Hexagonal Y2MoN2O2 from first principles

The formula and the starting structure were drawn at random, so another structure may well be more stable.

The geometry is from PBEsol (VASP, 520 eV cutoff) under symmetry constraints. Single-point runs followed with RPBE (Quantum ESPRESSO). Values from the machine-learned potential PET-OMat-S follow a separate relaxation.

Computing times, on virtual CPUs of a shared server
Method | k-points | One run
PBEsol (VASP) | 12×12×4 | not given
RPBE (Quantum ESPRESSO) | 12×12×4 | 3.3 min on 4 CPUs
PET-OMat-S | n/a | under 1 s on 1 CPU
One run is the wall time to compute the 7-atom cell from scratch, at fixed geometry with those k-points, plus any analysis of its bands, orbitals and charges, which differs between methods.

A machine-learned potential finds that this structure, once disturbed, distorts and gains at least 157 meV per atom. The density of states is a broadened average over interpolated bands, and can be 20% or more from the value at the Fermi level itself. The spins were started parallel, and another order may lie lower.

The crystal is hexagonal (P-6m2). Its primitive cell in JSON:
{"lattice_angstrom": [[3.3505, 0.0, 0.0], [-1.6753, 2.9016, 0.0], [0.0, 0.0, 9.6026]], "species": ["N", "N", "O", "O", "Y", "Y", "Mo"], "fractional": [[0.0, 0.0, 0.0], [0.6667, 0.3333, 0.5], [0.0, 0.0, 0.2805], [0.0, 0.0, 0.7195], [0.3333, 0.6667, 0.8401], [0.3333, 0.6667, 0.1599], [0.0, 0.0, 0.5]]}

Formation energy (eV/atom): PBEsol gives −1.901
Spin moment per atom (μB): PBEsol gives 0.11, RPBE gives 0.12
Volume per atom (Å³): PBEsol gives 13.34, PET-OMat-S gives 13.98
Density of states at E_F (states/eV per atom): PBEsol gives 0.29, RPBE gives 0.22

It has no band gap in PBEsol, and the states at the Fermi level are mainly Mo d.

At 0 K, PET-OMat-S finds it unstable, with imaginary vibration at the zone centre (down to 85i cm⁻¹).